Relaxed crystal structures

MgCl2 (R-3m), relaxed in vdW-DF-cx:
{"group": "R-3m", "cell": {"a": 3.64, "c": 17.891}, "sites": [["Mg", "3a", 0, 0, 0], ["Cl", "6c", 0, 0, 0.2563]]}

MgCl2 (P-3m1), relaxed in vdW-DF-cx:
{"group": "P-3m1", "cell": {"a": 3.639, "c": 5.953}, "sites": [["Mg", "1a", 0, 0, 0], ["Cl", "2d", "1/3", "2/3", 0.2315]]}

MgCl2 (Pa-3), relaxed in vdW-DF-cx:
{"group": "Pa-3", "cell": {"a": 6.234}, "sites": [["Mg", "4a", 0, 0, 0], ["Cl", "8c", 0.3466, 0.3466, 0.3466]]}

MgCl2 (Fm-3m), relaxed in vdW-DF-cx:
{"group": "Fm-3m", "cell": {"a": 6.317}, "sites": [["Mg", "4a", 0, 0, 0], ["Cl", "8c", 0.25, 0.25, 0.25]]}

CaCl2 (Fm-3m), relaxed in vdW-DF-cx:
{"group": "Fm-3m", "cell": {"a": 6.648}, "sites": [["Ca", "4a", 0, 0, 0], ["Cl", "8c", 0.25, 0.25, 0.25]]}

MgCl2 (Pnma), relaxed in vdW-DF-cx:
{"group": "Pnma", "cell": {"a": 11.651, "b": 3.67, "c": 6.186}, "sites": [["Mg", "4c", 0.3696, 0.25, 0.0756], ["Cl", "4c", 0.2492, 0.25, 0.4185], ["Cl", "4c", -0.0097, 0.75, 0.2654]]}

CaCl2 (Pnma), relaxed in vdW-DF-cx:
{"group": "Pnma", "cell": {"a": 7.183, "b": 4.345, "c": 8.605}, "sites": [["Ca", "4c", 0.257, 0.25, 0.1051], ["Cl", "4c", 0.3582, 0.25, 0.4213], ["Cl", "4c", 0.0146, 0.75, 0.3387]]}

MgCl2 (P-62m), relaxed in vdW-DF-cx:
{"group": "P-62m", "cell": {"a": 6.673, "c": 5.076}, "sites": [["Mg", "1b", 0, 0, 0.5], ["Mg", "2c", "1/3", "2/3", 0], ["Cl", "3f", 0.2936, 0, 0], ["Cl", "3g", 0.6415, 0, 0.5]]}

MgCl2 (Cmce), relaxed in vdW-DF-cx:
{"group": "Cmce", "cell": {"a": 3.647, "b": 6.284, "c": 12.1}, "sites": [["Mg", "4a", 0, 0, 0], ["Cl", "8f", 0, 0.1664, 0.386]]}

MgCl2 (Pbcn), relaxed in vdW-DF-cx:
{"group": "Pbcn", "cell": {"a": 5.723, "b": 7.104, "c": 6.291}, "sites": [["Mg", "4c", 0, 0.1414, 0.25], ["Cl", "8d", 0.242, 0.1154, 0.5787]]}

MgCl2 (Pa-3), relaxed in r2SCAN:
{"group": "Pa-3", "cell": {"a": 6.234}, "sites": [["Mg", "4a", 0, 0, 0], ["Cl", "8c", 0.346, 0.346, 0.346]]}
